Relaxed structures: Fm-3m Li3Sb(110) on Fd-3m Si(110)

2 cells of Li3Sb(110) on 3 of Si(110), with [001] along [1-1-2]; the film is strained by +1.9% and +1.9% in the plane and −0.1% along its normal. The learned potential PET-MAD placed the film on the substrate, for up to three pairs of terminations. DFT then relaxed up to 6 Å on each side of the interface, with the rest of the substrate held and the rest of the film rigid, and the same atoms of each slab alone.

The interface (6 H, 60 Li, 20 Sb and 72 Si atoms), relaxed in r2SCAN+rVV10:
158
Lattice="3.8403 5.431 0 -7.6806 5.431 0 0 0 60.48" pbc="T T F"
H 0.008 2.223 7.665
H -5.749 4.58 7.665
H -1.909 4.58 7.665
H 1.932 4.58 7.665
H -3.832 7.654 7.665
H 0.008 7.654 7.665
Si 0.008 1.355 8.882
Si -5.753 5.451 8.881
Si -1.913 5.451 8.881
Si 1.927 5.451 8.881
Si -3.832 6.786 8.882
Si 0.008 6.786 8.882
Si -3.835 2.723 10.781
Si 0.006 2.723 10.781
Si -5.754 4.077 10.78
Si -1.914 4.077 10.78
Si 1.927 4.077 10.78
Si -3.835 8.154 10.781
Si 0.004 1.359 12.694
Si -5.758 5.435 12.695
Si -1.918 5.435 12.695
Si 1.922 5.435 12.695
Si -3.836 6.79 12.694
Si 0.004 6.79 12.694
Si -3.84 2.716 14.608
Si 0 2.716 14.608
Si -5.76 4.073 14.608
Si -1.92 4.073 14.608
Si 1.92 4.073 14.608
Si -3.84 8.146 14.608
Si 0 1.358 16.528
Si -5.76 5.431 16.528
Si -1.92 5.431 16.528
Si 1.92 5.431 16.528
Si -3.84 6.789 16.528
Si 0 6.789 16.528
Si -3.84 2.716 18.448
Si 0 2.716 18.448
Si -5.76 4.073 18.448
Si -1.92 4.073 18.448
Si 1.92 4.073 18.448
Si -3.84 8.146 18.448
Si 0 1.358 20.369
Si -5.76 5.431 20.369
Si -1.92 5.431 20.369
Si 1.92 5.431 20.369
Si -3.84 6.789 20.369
Si 0 6.789 20.369
Si -3.84 2.716 22.289
Si 0 2.716 22.289
Si -5.76 4.073 22.289
Si -1.92 4.073 22.289
Si 1.92 4.073 22.289
Si -3.84 8.146 22.289
Si 0 1.358 24.209
Si -5.76 5.431 24.209
Si -1.92 5.431 24.209
Si 1.92 5.431 24.209
Si -3.84 6.789 24.209
Si 0 6.789 24.209
Si -3.824 2.729 26.138
Si -0.007 2.695 26.135
Si -1.901 4.075 26.111
Si 1.895 4.072 26.146
Si -3.871 8.139 26.122
Si -1.939 9.478 26.129
Si -0.039 1.247 28.049
Si -1.901 5.503 27.952
Si -3.873 6.75 28.003
Si -5.771 5.375 28.069
Si 1.863 5.378 28.11
Si 0.014 6.833 28.089
Si -0.05 3.037 29.494
Si -3.756 2.852 29.979
Si 1.98 3.944 30.014
Si -1.928 4.336 29.964
Si -3.853 7.868 30.022
Si -2.058 9.392 29.969
Li -0.284 4.921 31.866
Li -3.607 5.058 31.953
Li -0.212 2.137 32.143
Li -2.081 7.5 32.063
Sb -6.489 5.103 32.24
Li 2.269 5.053 32.264
Sb 0.777 7.443 32.347
Li -5.059 7.555 32.28
Li -4.752 3.592 34.265
Sb 0.95 3.541 34.404
Li -1.93 3.659 34.355
Li -3.795 8.977 34.432
Li -0.188 6.192 34.514
Sb -2.945 6.287 34.513
Li -5.707 6.283 34.573
Li -1.036 0.899 34.675
Sb -2.905 2.198 36.756
Li -0.025 2.198 36.756
Sb -6.746 4.914 36.756
Li -3.865 4.914 36.756
Li -0.985 4.914 36.756
Li 1.895 4.914 36.756
Li -4.826 7.629 36.756
Li -1.945 7.629 36.756
Li -0.985 0.841 39.06
Li -4.825 3.556 39.06
Li -1.945 3.556 39.06
Sb 0.935 3.556 39.06
Li -5.786 6.272 39.06
Sb -2.905 6.272 39.06
Li -0.025 6.272 39.06
Li -3.865 8.987 39.06
Sb -2.905 2.198 41.365
Li -0.025 2.198 41.365
Sb -6.746 4.914 41.365
Li -3.865 4.914 41.365
Li -0.985 4.914 41.365
Li 1.895 4.914 41.365
Li -4.826 7.629 41.365
Li -1.945 7.629 41.365
Li -0.985 0.841 43.669
Li -4.825 3.556 43.669
Li -1.945 3.556 43.669
Sb 0.935 3.556 43.669
Li -5.786 6.272 43.669
Sb -2.905 6.272 43.669
Li -0.025 6.272 43.669
Li -3.865 8.987 43.669
Sb -2.905 2.198 45.974
Li -0.025 2.198 45.974
Sb -6.746 4.914 45.974
Li -3.865 4.914 45.974
Li -0.985 4.914 45.974
Li 1.895 4.914 45.974
Li -4.826 7.629 45.974
Li -1.945 7.629 45.974
Li -0.985 0.841 48.278
Li -4.825 3.556 48.278
Li -1.945 3.556 48.278
Sb 0.935 3.556 48.278
Li -5.786 6.272 48.278
Sb -2.905 6.272 48.278
Li -0.025 6.272 48.278
Li -3.865 8.987 48.278
Li 0.013 2.259 50.543
Li 1.849 4.86 50.544
Li -3.827 4.974 50.543
Li -1.991 7.575 50.544
Li -0.994 4.92 50.552
Li -4.834 7.636 50.552
Sb -2.908 2.202 50.679
Sb -6.748 4.918 50.679
Li -0.986 0.838 52.556
Li -4.826 3.554 52.556
Sb 0.937 3.56 52.832
Sb -2.904 6.276 52.832
Li -1.803 3.758 52.888
Li -0.168 6.073 52.899
Li -5.643 6.474 52.888
Li -4.008 8.788 52.899

The strained slab of Fm-3m Li3Sb(110) alone (60 Li and 20 Sb atoms), relaxed in r2SCAN+rVV10:
80
Lattice="3.8403 5.431 0 -7.6806 5.431 0 0 0 34.56" pbc="T T F"
Li -0.134 1.852 6.859
Li -4.036 4.615 6.887
Li 2.005 5.011 6.904
Li -1.771 7.684 6.875
Sb -2.872 2.122 6.992
Sb -2.935 10.18 6.991
Li -1.059 4.683 7.249
Li -4.754 7.604 7.249
Sb 0.925 3.431 9.132
Sb -2.907 6.159 9.132
Li -0.98 0.769 9.211
Li -4.854 3.432 9.209
Li -5.828 6.092 9.239
Li 0.017 6.211 9.237
Li -2.01 3.384 9.299
Li -3.836 8.947 9.296
Sb -2.904 2.078 11.537
Li -0.023 2.078 11.537
Sb -6.744 4.794 11.537
Li -3.864 4.794 11.537
Li -0.983 4.794 11.537
Li 1.897 4.794 11.537
Li -4.824 7.509 11.537
Li -1.944 7.509 11.537
Li -0.983 0.72 13.842
Li -4.824 3.436 13.842
Li -1.944 3.436 13.842
Sb 0.937 3.436 13.842
Li -5.784 6.151 13.842
Sb -2.904 6.151 13.842
Li -0.023 6.151 13.842
Li -3.864 8.867 13.842
Sb -2.904 2.078 16.146
Li -0.023 2.078 16.146
Sb -6.744 4.794 16.146
Li -3.864 4.794 16.146
Li -0.983 4.794 16.146
Li 1.897 4.794 16.146
Li -4.824 7.509 16.146
Li -1.944 7.509 16.146
Li -0.983 0.72 18.451
Li -4.824 3.436 18.451
Li -1.944 3.436 18.451
Sb 0.937 3.436 18.451
Li -5.784 6.151 18.451
Sb -2.904 6.151 18.451
Li -0.023 6.151 18.451
Li -3.864 8.867 18.451
Sb -2.904 2.078 20.755
Li -0.023 2.078 20.755
Sb -6.744 4.794 20.755
Li -3.864 4.794 20.755
Li -0.983 4.794 20.755
Li 1.897 4.794 20.755
Li -4.824 7.509 20.755
Li -1.944 7.509 20.755
Li -0.983 0.72 23.06
Li -4.824 3.436 23.06
Li -1.944 3.436 23.06
Sb 0.937 3.436 23.06
Li -5.784 6.151 23.06
Sb -2.904 6.151 23.06
Li -0.023 6.151 23.06
Li -3.864 8.867 23.06
Li 0.015 2.139 25.325
Li 1.851 4.74 25.326
Li -0.992 4.8 25.334
Li -3.825 4.854 25.325
Li -4.832 7.516 25.334
Li -1.989 7.455 25.326
Sb -2.906 2.082 25.46
Sb -6.746 4.798 25.46
Li -0.984 0.718 27.337
Li -4.824 3.434 27.337
Sb 0.938 3.44 27.613
Sb -2.902 6.155 27.613
Li -1.801 3.638 27.669
Li -0.166 5.952 27.68
Li -5.641 6.354 27.669
Li -4.007 8.668 27.68
